Relaxed structures: amorphous SiO2/HfO2 with an oxide layer of 75% Gd and 25% Ta

Each slab has the added oxide between SiO2 below and HfO2 above. Learned potentials melted, quenched and relaxed it. DFT then relaxed only its middle, for up to 12 steps.

A slab (Gd6Hf24O110Si24Ta2), relaxed in r2SCAN:
166
Lattice="10.5 0 0 0 10.5 0 0 0 30" pbc="T T F"
O 3.78 10.468 5.444
O 1.109 0.936 5.523
O 9.047 0.356 5.734
O 6.567 9.819 5.703
O 8.426 7.992 5.861
Si 2.573 0.771 6.204
Si 8.095 9.594 6.235
Si 10.237 1.318 6.358
O 10.096 2.97 6.368
O 6.473 6.124 6.36
Si 5.128 10.182 6.368
O 3.135 2.263 6.542
O 8.878 5.301 6.607
Si 7.968 6.648 6.717
O 5.051 3.951 6.888
O 5.435 1.147 7.05
Si 4.541 2.48 7.338
Si 9.962 4.317 7.33
O 4.681 8.892 7.253
Si 5.628 5.337 7.511
O 0.673 5.413 7.61
O 2.347 10.496 7.639
O 8.275 9.634 7.848
O 10.433 0.871 7.913
O 2.32 7.533 8.028
O 4.578 6.407 8.118
O 7.896 7.128 8.286
Si 3.906 7.888 8.267
Si 0.96 6.769 8.504
O 10.276 7.886 8.491
Si 1.273 0.52 8.744
O 6.603 4.826 8.709
O 9.624 3.639 8.777
Si 8.754 8.41 8.8
O 4.354 2.448 8.945
O 1.78 1.952 9.277
Si 8.134 4.447 9.493
O 4.17 8.482 9.751
Si 3.046 2.712 9.917
O 2.824 4.302 9.9
O 1.138 9.998 9.985
O 1.249 6.382 10.074
O 8.779 5.695 10.257
O 8.403 8.809 10.292
O 7.77 3.361 10.682
Si 2.384 5.463 10.923
O 3.736 6.324 11.219
Si 3.952 7.927 11.256
O 2.957 2.255 11.494
Si 1.318 9.517 11.527
O 9.059 0.435 11.718
Si 8.862 9.339 11.723
O 2.513 8.485 11.762
Gd 10.123 6.165 11.916
O 10.399 8.728 11.894
Si 7.684 3.748 12.246
O 1.505 5.083 12.189
O 5.172 8.403 12.189
O 1.613 0.232 12.525
O 0.282 2.342 12.563
O 6.164 4.233 12.566
Si 1.887 1.844 12.669
O 7.795 8.791 12.778
Si 9.456 1.457 12.9
O 8.737 4.759 12.975
O 8.14 2.407 13.16
Si 6.336 8.258 13.332
O 6.553 6.665 13.557
Si 5.854 5.23 13.825
O 10.281 7.067 13.969
O 2.467 2.209 14.112
O 4.285 5.439 14.185
O 9.623 0.597 14.274
O 5.96 9.045 14.675
O 6.583 4.447 15.068
Gd 8.724 3.907 15.217
O 2.227 7.811 15.255
Ta 0.318 6.642 15.617
O 1.594 5.185 15.694
Si 10.071 0.905 15.807
Hf 3.515 6.143 15.836
O 10.42 2.508 15.857
Gd 2.115 2.908 16.06
O 0.973 0.13 16.155
O 9.27 5.786 16.201
O 5.451 6.666 16.365
Ta 2.035 9.092 16.721
O 8.898 0.523 16.833
Gd 5.549 8.846 16.76
O 3.758 4.357 16.98
O 0.35 8.017 16.998
O 3.53 10.4 16.96
Gd 6.071 4.738 17.198
O 7.925 3.462 17.321
O 3.45 7.706 17.291
O 7.297 9.258 18.402
O 2.237 2.303 18.513
O 7.462 5.716 18.73
Gd 8.88 7.473 18.747
O 2.116 9.229 18.739
Hf 8.769 0.402 18.816
O 4.788 2.272 18.803
O 10.133 5.553 18.829
O 9.78 2.219 18.945
O 9.981 9.412 18.948
Hf 3.456 0.554 19.01
Hf 8.792 4.068 19.013
O 4.827 5.721 19.021
O 2.326 5.761 18.96
O 4.704 9.24 19.008
Hf 3.406 4.016 19.157
Hf 3.459 7.442 19.333
O 7.199 0.68 20.12
O 7.203 3.823 20.297
Hf 6.196 9.285 20.314
O 1.993 0.551 20.426
Hf 0.756 2.221 20.357
Hf 0.855 5.737 20.406
Hf 6.24 5.84 20.421
Hf 0.804 9.275 20.427
Hf 5.939 2.255 20.456
O 7.272 7.591 20.468
O 1.947 3.892 20.552
O 2.01 7.569 20.69
O 4.694 0.537 20.811
O 10.03 7.469 20.771
O 9.969 0.505 20.866
O 4.658 3.936 20.856
O 9.954 3.996 20.862
O 4.8 7.48 20.881
O 0.624 2.244 22.489
O 5.877 2.245 22.495
O 0.627 5.74 22.488
O 5.877 5.746 22.496
O 0.626 9.242 22.489
O 5.88 9.241 22.494
O 3.352 2.247 22.692
O 8.597 2.245 22.683
O 3.35 5.748 22.69
O 8.6 5.748 22.683
O 3.349 9.249 22.691
O 8.601 9.245 22.683
Hf 4.465 0.497 22.983
Hf 9.715 0.497 22.971
Hf 4.466 3.999 22.98
Hf 9.714 3.996 22.969
Hf 4.464 7.499 22.982
Hf 9.716 7.496 22.97
Hf 1.878 2.246 24.076
Hf 7.131 2.244 24.077
Hf 1.878 5.744 24.076
Hf 7.133 5.746 24.077
Hf 1.876 9.245 24.077
Hf 7.133 9.243 24.077
O 0.585 0.496 24.445
O 0.584 3.997 24.444
O 0.584 7.496 24.445
O 3.025 0.497 24.506
O 5.839 0.495 24.452
O 8.281 0.495 24.499
O 3.026 3.997 24.504
O 5.838 3.999 24.452
O 8.279 3.996 24.496
O 3.024 7.496 24.505
O 5.838 7.501 24.452
O 8.281 7.494 24.5

A slab (Gd6Hf24O110Si24Ta2), relaxed in r2SCAN:
166
Lattice="10.5 0 0 0 10.5 0 0 0 29" pbc="T T F"
O 2.121 7.28 5.046
O 0.8 4.905 5.062
O 0.813 2.128 5.407
O 10.127 7.461 5.417
O 3.674 9.359 5.351
O 4.831 1.484 5.455
O 3.021 3.514 5.523
Si 0.868 6.426 5.63
O 6.137 9.443 5.686
Si 1.425 3.586 5.81
O 0.05 10.174 5.82
Si 4.831 10.38 5.93
Si 3.241 7.932 6.018
Si 4.372 2.923 6.211
O 5.405 4.219 6.196
O 4.287 6.705 6.202
O 6.742 6.724 6.439
Si 9.913 8.779 6.37
Si 0.687 0.964 6.557
O 8.355 8.876 6.6
Si 6.857 8.357 6.682
Si 5.452 5.758 6.809
O 1.055 6.288 7.248
O 2.126 0.716 7.3
O 1.073 3.748 7.386
O 2.691 8.242 7.535
O 4.603 10.493 7.522
O 10.264 1.556 7.781
O 4.023 2.496 7.754
O 0.096 8.623 7.833
Si 1.317 7.613 8.138
Si 3.498 0.993 8.152
O 6.269 8.581 8.168
O 5.309 5.519 8.416
Si 0.381 2.865 8.54
O 9.596 3.361 9.413
O 3.542 0.696 9.701
O 1.551 2.622 9.652
O 1.351 7.187 9.69
Si 6.473 8.748 9.727
Si 5.399 5.947 9.981
O 8.009 8.289 10.01
O 5.461 7.574 10.344
O 6.37 10.253 10.346
O 6.754 5.316 10.595
O 1.755 9.532 10.595
Si 9.198 2.963 10.946
O 4.178 5.378 10.873
O 8.075 1.783 11.05
Si 1.243 8.079 11.058
Si 2.994 10.483 11.054
Si 1.576 2.538 11.285
O 10.202 8.267 11.502
Si 8.631 8.376 11.498
Si 7.174 0.507 11.574
O 8.88 4.395 11.636
O 2.307 1.237 11.824
O 0.025 2.493 11.757
O 2.29 3.867 11.931
Si 7.664 5.406 11.918
O 4.051 9.646 11.864
Si 3.804 4.499 12.216
O 8.065 7.003 12.208
O 8.109 9.775 12.171
O 1.987 7.376 12.29
O 4.965 3.385 12.445
O 6.187 1.067 12.725
Gd 4.204 7.801 12.986
O 7.103 5.063 13.374
Si 5.21 2.136 13.502
O 3.562 5.494 13.451
Gd 1.223 5.704 13.813
O 3.754 1.723 13.987
O 6.048 7.427 14.191
O 9.66 6.461 14.308
Ta 7.731 6.522 14.572
O 3.888 8.891 14.826
O 5.968 2.523 14.925
O 1.161 4.014 15.224
O 8.062 8.355 15.251
O 8.459 2.842 15.476
O 1.545 6.914 15.576
Gd 2.919 2.447 15.774
Si 7.114 2.09 16.003
Gd 6.015 8.951 15.95
O 0.974 1.623 16.106
Gd 10.053 8.071 16.066
O 7.468 0.503 16.239
Hf 10.213 3.109 16.25
O 7.838 5.742 16.258
Hf 2.793 8.259 16.292
O 1.172 9.418 16.359
O 4.62 0.562 16.547
O 4.546 7.177 16.743
O 6.762 2.432 17.607
O 9.601 1.846 17.926
O 10.116 4.335 17.918
O 6.775 7.664 17.894
Gd 0.936 0.432 17.991
O 2.877 1.804 18.043
O 9.82 6.952 18.041
O 9.476 9.634 18.049
O 2.753 4.556 18.073
O 3.03 9.589 18.1
O 6.121 4.955 18.247
O 2.481 7.098 18.159
Hf 8.006 0.597 18.335
Hf 4.358 5.962 18.277
Hf 7.877 6.032 18.274
Ta 4.372 0.514 18.369
O 6.165 10.117 18.366
Hf 0.991 5.798 18.565
Hf 6.337 3.36 19.541
O 4.739 2.057 19.581
Hf 9.767 3.094 19.627
Hf 2.793 3.177 19.626
O 1.01 2.119 19.745
O 4.569 7.34 19.7
Hf 9.71 8.406 19.697
Hf 6.321 8.528 19.677
O 7.953 2.033 19.841
Hf 2.678 8.418 19.756
O 8.112 4.586 19.905
O 0.909 7.216 20.023
O 8.017 7.276 19.967
O 1.024 9.723 20.044
O 4.447 4.533 20.106
O 1.038 4.57 20.123
O 4.417 9.836 20.144
O 8.026 9.832 20.11
O 2.764 3.414 21.747
O 6.261 3.416 21.749
O 9.763 3.41 21.751
O 2.763 8.662 21.763
O 6.261 8.663 21.763
O 9.762 8.659 21.761
O 2.763 5.94 21.948
O 9.765 5.938 21.948
O 2.764 0.688 21.95
O 6.266 0.688 21.952
O 9.764 0.683 21.955
O 6.268 5.94 21.952
Hf 1.014 4.826 22.233
Hf 4.514 4.828 22.233
Hf 8.016 4.826 22.236
Hf 1.015 10.074 22.246
Hf 4.514 10.075 22.246
Hf 8.013 10.073 22.248
Hf 2.765 2.164 23.332
Hf 6.264 2.164 23.333
Hf 9.765 2.159 23.335
Hf 2.764 7.407 23.342
Hf 6.266 7.409 23.344
Hf 9.766 7.406 23.342
O 1.017 3.454 23.703
O 4.51 3.456 23.703
O 8.01 3.453 23.705
O 1.014 8.701 23.718
O 4.513 8.701 23.718
O 8.009 8.7 23.719
O 1.015 1.016 23.765
O 4.514 1.017 23.763
O 8.014 1.015 23.768
O 1.014 6.26 23.764
O 4.514 6.261 23.762
O 8.02 6.26 23.766

A slab (Gd6Hf24O110Si24Ta2), relaxed in r2SCAN:
166
Lattice="10.5 0 0 0 10.5 0 0 0 29" pbc="T T F"
O 8.537 1.519 5.021
O 7.318 6.586 5.123
O 7.627 9.33 5.058
O 8.149 4.062 5.296
O 9.685 7.836 5.254
O 0.241 3.421 5.364
O 1.026 5.926 5.528
Si 9.214 2.897 5.681
O 5.529 4.662 5.668
Si 8.112 7.9 5.688
Si 7.677 0.293 5.752
O 2.837 4.144 5.916
Si 7.079 5.138 5.858
Si 0.442 7.311 6.106
O 6.146 0.677 6.186
Si 1.261 4.443 6.165
O 1.574 8.473 6.372
Si 4.309 4.074 6.594
O 4.557 2.524 6.906
O 8.451 0.153 7.17
O 9.367 2.627 7.278
O 7.882 7.853 7.309
O 7.405 5.312 7.45
Si 5.653 1.527 7.505
O 10.353 6.924 7.557
O 3.285 7.091 7.67
O 0.984 4.418 7.785
Si 2.449 8.462 7.756
Si 8.473 1.536 8.039
O 4.376 4.827 8.028
O 7.002 2.208 8.108
O 3.362 9.729 8.104
Si 7.291 6.694 8.298
O 5.745 7.101 8.446
Si 4.351 6.326 8.604
O 5.311 0.58 8.748
Si 0.086 7.583 9.042
O 1.509 8.321 9.059
Si 0.588 4.7 9.335
O 9.142 0.999 9.409
Si 4.125 10.23 9.442
O 9.626 8.768 9.578
O 9.885 3.726 9.795
O 7.897 6.509 9.787
O 0.177 6.197 9.862
O 3.26 0.922 10.184
O 3.901 6.088 10.171
O 1.862 4.361 10.261
Si 9.392 10.197 10.326
O 4.416 9.012 10.382
O 7.582 2.924 11.009
O 4.027 3.416 11.025
Si 3.195 4.849 11.007
Si 9.009 3.554 11.138
O 8.096 9.945 11.233
O 0.165 0.163 11.265
Si 3.474 1.873 11.44
Si 7.745 6.183 11.382
O 8.873 5.049 11.872
O 6.326 5.655 11.903
O 2.003 1.981 12.169
O 9.931 2.631 12.203
Gd 4.339 7.803 12.228
Si 0.518 1.348 12.287
O 8.281 7.469 12.286
Gd 6.006 3.349 12.479
O 3.118 5.43 12.499
Si 7.645 9.03 12.484
O 4.518 1.532 12.6
O 6.108 8.902 12.698
O 2.91 8.898 13.421
O 8.414 9.703 13.776
O 0.27 1.067 13.86
O 7.581 2.856 14.083
O 4.792 3.681 14.315
Ta 9.394 2.547 14.405
Gd 8.577 6.012 14.41
O 4.631 6.902 14.375
Hf 3.43 5.211 14.588
Gd 3.34 1.794 14.705
O 9.993 4.228 14.747
O 7.34 7.865 15.235
O 2.291 3.676 15.291
O 2.101 6.504 15.31
Hf 2.589 8.477 15.252
Si 7.782 9.413 15.255
O 6.967 5.435 15.626
O 0.597 8.724 15.611
O 6.524 10.341 15.566
O 2.268 0.142 15.745
O 9.554 1.686 15.992
O 9.811 6.484 16.059
Hf 5.674 6.983 16.069
Hf 0.352 0.112 16.181
Gd 6.061 3.538 16.226
O 4.772 1.515 16.281
O 8.899 9.55 16.41
O 4.424 5.393 16.524
O 4.145 8.42 16.652
Gd 1.018 4.939 16.795
Si 6.073 0.734 16.87
O 7.109 1.876 17.27
Ta 9.887 7.911 17.266
O 10.444 3.471 17.91
O 0.89 7.099 18.033
O 0.314 9.926 18.026
O 5.818 7.035 18.194
O 5.946 10.214 18.156
O 5.392 3.75 18.317
O 8.535 7.222 18.289
Hf 4.364 5.447 18.65
O 2.444 5.052 18.682
Hf 4.368 8.852 18.687
O 3.017 10.165 19.129
O 3.44 7.249 19.43
O 8.178 4.555 19.572
Hf 9.834 3.368 19.689
O 8.214 1.887 19.826
Hf 6.636 3.359 19.847
Hf 7.175 7.246 19.83
Hf 1.22 10.338 19.829
Hf 7.143 0.185 19.919
Hf 1.559 6.625 19.875
O 8.119 8.958 20.015
O 0.371 1.601 20.306
O 5.59 5.24 20.33
O 5.649 8.657 20.283
O 5.692 1.569 20.36
O 0.29 5.126 20.364
O 0.657 8.505 20.354
O 1.639 3.383 21.982
O 6.886 3.388 21.961
O 1.637 6.887 21.985
O 6.884 6.892 21.964
O 1.638 10.389 21.983
O 6.884 10.398 21.96
O 4.357 3.39 22.166
O 9.611 3.384 22.169
O 4.355 6.891 22.162
O 9.612 6.888 22.172
O 4.355 10.391 22.163
O 9.611 10.387 22.168
Hf 5.474 1.641 22.444
Hf 5.473 5.141 22.445
Hf 5.472 8.642 22.443
Hf 0.229 1.636 22.464
Hf 0.226 5.136 22.467
Hf 0.227 8.639 22.466
Hf 8.135 10.389 23.549
Hf 2.893 3.387 23.564
Hf 8.134 3.386 23.55
Hf 2.893 6.888 23.564
Hf 8.134 6.889 23.551
Hf 2.893 10.389 23.565
O 1.598 1.64 23.941
O 6.842 1.645 23.921
O 1.596 5.138 23.941
O 6.841 5.143 23.918
O 1.598 8.64 23.942
O 6.842 8.648 23.914
O 4.042 1.637 23.982
O 9.284 1.635 23.983
O 4.041 5.14 23.979
O 9.28 5.136 23.982
O 4.042 8.639 23.981
O 9.282 8.639 23.984

A slab (Gd6Hf24O110Si24Ta2), relaxed in r2SCAN:
166
Lattice="10.5 0 0 0 10.5 0 0 0 29" pbc="T T F"
O 0.289 7.352 5.128
O 8.168 8.371 5.127
O 7.539 0.433 5.287
O 8.546 5.795 5.336
O 2.95 8.216 5.333
O 5.524 9.154 5.258
O 7.878 3.098 5.662
Si 9.219 7.242 5.661
Si 7.068 9.426 5.728
O 3.415 0.221 5.989
O 10.325 4.081 6.033
Si 4.06 9.236 5.988
O 9.895 1.526 6.055
Si 1.636 7.568 6.055
Si 8.265 1.59 6.164
O 1.94 2.366 6.182
Si 8.732 4.411 6.155
Si 0.412 2.685 6.598
O 2.099 6.208 6.827
Si 2.875 1.327 7.033
O 1.203 8.597 7.244
O 9.375 7.399 7.279
O 7.112 9.356 7.36
O 4.313 8.902 7.539
O 7.849 1.303 7.742
O 4.19 2.051 7.678
O 8.316 4.594 7.699
Si 10.303 8.498 8.042
O 9.588 9.929 7.992
O 1.874 0.763 8.223
O 0.317 2.795 8.227
O 5.764 4.244 8.228
O 3.12 4.274 8.253
Si 2.657 5.803 8.302
Si 8.041 10.284 8.328
Si 4.426 3.384 8.581
O 3.954 6.67 8.758
Si 7.273 4.248 8.889
Si 4.165 8.257 8.978
Si 0.844 1.645 9.238
O 1.409 5.868 9.32
O 7.607 2.83 9.608
O 0.051 8.093 9.58
O 2.921 8.89 9.833
O 5.465 8.453 9.901
O 7.686 10.112 9.863
O 9.897 1.32 9.977
O 4.64 3.011 10.128
O 7.578 5.295 10.115
Si 0.634 6.802 10.374
O 1.687 2.028 10.56
Si 8.742 2.304 10.629
O 9.919 6.11 11.113
O 9.334 3.636 11.332
Si 8.673 5.129 11.324
Si 2.582 8.605 11.398
O 1.726 7.245 11.493
Si 5.603 8.572 11.502
Si 7.782 10.315 11.486
Si 4.491 2.921 11.724
O 8.04 1.399 11.768
O 3.804 1.38 12.007
O 6.563 7.419 12.018
O 6.237 9.989 11.967
Si 2.282 2.159 12.052
O 3.025 3.626 12.144
O 4.079 8.53 12.149
O 8.901 9.479 12.216
O 1.841 9.726 12.252
O 5.675 3.31 12.659
O 8.051 5.46 12.78
Si 7.052 6.622 13.342
O 1.563 1.643 13.379
Gd 10.462 10.129 13.562
Gd 3.536 10.321 13.758
O 5.725 5.998 14.004
O 7.74 7.53 14.492
Gd 5.517 3.898 14.769
O 10.288 8.409 14.975
O 5.241 9.575 14.986
O 10.049 1.119 15.105
O 4.287 1.651 15.109
O 3.104 7.585 15.055
O 1.857 9.989 15.191
O 6.967 2.305 15.45
Ta 5.854 0.653 15.828
Gd 1.58 1.86 15.839
Ta 1.548 8.116 15.841
Gd 5.233 7.175 15.872
Hf 8.996 7.077 16.043
O 4.2 5.065 16.059
O 7.644 10.469 16.114
O 7.374 5.671 16.233
O 0.422 6.359 16.159
Hf 8.771 1.878 16.319
O 10.283 3.323 16.419
O 2.226 3.418 17.476
O 8.844 8.326 17.596
O 1.936 8.514 17.631
O 5.68 0.615 17.677
Hf 0.473 4.725 17.679
O 5.934 8.595 17.72
O 1.936 0.879 17.837
O 9.2 0.705 17.924
O 5.677 3.641 17.91
Hf 3.91 4.731 18.022
O 2.164 5.849 17.954
O 9.21 5.829 17.971
O 5.444 6.191 18.025
Hf 7.234 4.942 18.067
O 8.206 3.124 18.245
Hf 7.485 9.826 18.182
Hf 2.004 9.918 19.179
Hf 2.055 2.336 19.342
O 0.262 3.319 19.256
Gd 5.424 1.991 19.358
Hf 9.25 1.918 19.482
Hf 2.083 7.059 19.496
Hf 9.215 7.344 19.469
Hf 5.474 7.602 19.453
O 3.69 3.386 19.586
O 3.589 8.558 19.56
O 0.493 8.518 19.66
O 7.459 8.527 19.758
O 3.506 0.739 19.911
O 7.435 0.794 19.856
O 7.387 5.939 19.862
O 0.347 5.985 19.922
O 3.858 6.04 19.934
O 0.516 0.784 19.981
O 2.092 1.943 21.576
O 5.588 1.94 21.574
O 9.091 1.938 21.574
O 2.084 7.191 21.57
O 5.591 7.189 21.572
O 9.093 7.188 21.572
O 2.09 4.665 21.765
O 5.591 4.663 21.766
O 9.091 4.66 21.761
O 2.091 9.917 21.767
O 5.59 9.913 21.764
O 9.091 9.913 21.763
Hf 0.342 0.533 22.057
Hf 3.841 0.534 22.058
Hf 7.341 0.531 22.056
Hf 0.34 5.783 22.054
Hf 3.84 5.781 22.053
Hf 7.342 5.78 22.055
Hf 2.09 3.197 23.159
Hf 5.59 3.196 23.157
Hf 9.091 3.196 23.156
Hf 2.089 8.445 23.154
Hf 5.59 8.446 23.154
Hf 9.091 8.445 23.155
O 0.341 1.905 23.53
O 3.841 1.906 23.531
O 7.34 1.904 23.526
O 0.34 7.154 23.528
O 3.837 7.156 23.521
O 7.342 7.154 23.524
O 0.338 4.347 23.583
O 3.84 4.347 23.584
O 7.342 4.346 23.584
O 0.339 9.596 23.584
O 3.841 9.596 23.584
O 7.34 9.595 23.583

A slab (Gd6Hf24O110Si24Ta2), relaxed in r2SCAN:
166
Lattice="10.5 0 0 0 10.5 0 0 0 30" pbc="T T F"
O 8.62 4.161 5.463
O 0.747 5.16 5.621
O 5.714 4.137 5.655
O 2.702 7.331 5.748
O 5.277 7.773 5.935
O 3.892 2.138 6.083
Si 7.195 4.681 6.133
O 7.341 6.293 6.072
Si 10.064 4.243 6.282
Si 2.022 5.938 6.338
O 3.81 9.864 6.26
O 3.202 4.806 6.371
Si 4.367 3.67 6.506
Si 3.845 8.242 6.503
O 0.061 2.708 6.632
O 7.486 8.92 6.721
Si 6.628 7.547 6.789
O 9.301 0.423 6.901
Si 3.911 0.792 7.041
O 9.757 8.275 7.634
Si 8.727 9.537 7.552
O 7.202 4.192 7.671
O 9.688 4.899 7.734
O 1.394 6.51 7.72
Si 9.943 1.676 7.756
O 5.21 1.019 8.037
O 2.667 0.768 8.052
O 4.679 3.568 8.095
O 3.847 7.892 8.107
O 6.277 7.185 8.356
Si 0.535 7.675 8.441
Si 8.517 4.153 8.591
O 8.979 2.593 8.708
O 1.433 8.998 8.685
O 0.371 0.977 8.887
Si 5.148 2.332 9.024
O 8.257 10.079 9.003
Si 1.675 0.043 9.089
Si 4.896 7.31 9.213
O 4.271 5.868 9.738
O 6.522 2.688 9.836
O 8.322 5.041 9.895
O 0.214 7.005 9.898
O 1.774 4.718 9.957
O 4.044 2.155 10.181
Si 7.787 10.251 10.536
O 4.902 8.099 10.567
O 2.075 0.056 10.663
Si 3.162 5.225 10.702
O 6.152 10.273 10.708
Si 0.84 5.822 10.798
O 8.113 1.187 11.267
O 8.376 8.948 11.26
Si 7.094 2.463 11.371
Si 8.548 5.127 11.496
Si 5.368 9.198 11.633
Si 4.181 2.583 11.739
O 10.183 5.18 11.718
O 2.224 6.245 11.678
O 3.805 4.188 11.785
O 7.918 3.715 11.992
O 7.853 6.443 12.081
Si 2.592 0.164 12.206
O 5.709 2.341 12.259
O 4.004 9.749 12.297
O 3.097 1.697 12.503
Si 7.919 8.025 12.557
O 6.322 8.506 12.737
O 1.741 10.151 13.441
O 8.903 8.304 13.726
Gd 2.665 5.404 14.158
O 1.895 7.513 14.533
Gd 3.495 8.953 14.636
O 5.178 0.143 14.823
O 4.416 6.716 14.807
O 3.198 3.451 14.918
Gd 9.898 9.871 14.918
O 7.848 10.306 15.52
O 1.113 5.264 15.646
Gd 4.837 2.229 15.737
O 10.107 1.59 15.833
O 6.986 2.847 15.888
Si 6.314 10.091 15.872
O 5.86 8.537 16.236
Gd 1.394 2.959 16.401
Hf 1.371 7.153 16.427
O 0.015 8.53 16.41
Ta 4.888 6.901 16.638
O 3.089 1.404 16.81
O 3.125 8.35 16.772
Hf 8.565 2.443 16.853
O 6.22 5.66 16.944
O 3.259 5.679 17.043
O 6.003 0.499 17.223
O 9.91 3.905 17.256
Gd 2.894 10.356 18.322
O 8.421 1.166 18.543
O 1.16 6.344 18.504
O 0.93 1.25 18.587
O 7.885 3.687 18.675
O 1.662 3.84 18.659
O 8.323 6.243 18.738
O 4.751 6.636 18.72
O 4.661 4.019 18.789
O 1.072 9.111 18.823
Hf 9.969 5.107 18.864
Ta 3.032 5.242 18.927
O 8.297 9.126 18.859
O 4.874 9.364 18.91
Hf 6.518 5.252 18.96
Hf 6.646 10.309 19.007
Hf 10.012 10.386 19.184
O 3.159 1.474 20.007
O 6.347 1.442 20.131
Hf 1.306 2.446 20.175
Hf 8.211 2.511 20.257
Hf 4.695 2.698 20.346
O 2.935 6.553 20.336
Hf 8.302 7.669 20.303
Hf 1.228 7.78 20.291
Hf 4.735 7.959 20.316
O 6.509 6.664 20.442
O 9.992 3.854 20.476
O 10.057 6.607 20.484
O 9.952 1.34 20.611
O 3.001 3.944 20.756
O 6.491 3.926 20.755
O 2.974 9.041 20.766
O 9.994 9.13 20.803
O 6.535 9.16 20.785
O 1.241 2.74 22.386
O 4.739 2.745 22.384
O 8.248 2.74 22.386
O 1.244 7.989 22.394
O 4.743 7.994 22.392
O 8.252 7.989 22.395
O 1.24 0.017 22.589
O 4.741 0.019 22.583
O 8.244 0.016 22.588
O 1.242 5.268 22.587
O 4.744 5.272 22.579
O 8.245 5.269 22.584
Hf 2.993 4.157 22.867
Hf 6.493 4.159 22.867
Hf 9.994 4.155 22.872
Hf 2.99 9.406 22.876
Hf 6.492 9.407 22.876
Hf 9.993 9.404 22.88
Hf 1.241 1.495 23.974
Hf 4.74 1.495 23.968
Hf 8.242 1.492 23.972
Hf 1.244 6.74 23.978
Hf 4.745 6.742 23.974
Hf 8.246 6.739 23.977
O 2.99 2.79 24.342
O 6.49 2.789 24.338
O 9.991 2.788 24.348
O 6.495 8.037 24.348
O 2.992 0.349 24.398
O 6.49 0.349 24.396
O 9.99 0.347 24.402
O 2.997 5.595 24.395
O 6.494 5.595 24.395
O 9.993 5.594 24.4
O 2.992 8.038 24.35
O 9.997 8.036 24.357
